Relaxed crystal structures

BaMn2H2 (C2/m), relaxed in r2SCAN:
{"group": "C2/m", "cell": {"a": 13.203, "b": 3.255, "c": 4.399, "beta": 109.09}, "sites": [["Ba", "2a", 0, 0, 0], ["Mn", "4i", 0.2336, 0, 0.7229], ["H", "4i", 0.2023, 0, 0.0999]]}

LaMn2C2 (I4/mmm), relaxed in r2SCAN:
{"group": "I4/mmm", "cell": {"a": 3.431, "c": 11.017}, "sites": [["La", "2a", 0, 0, 0], ["Mn", "4d", 0, 0.5, 0.25], ["C", "4e", 0, 0, 0.3422]]}
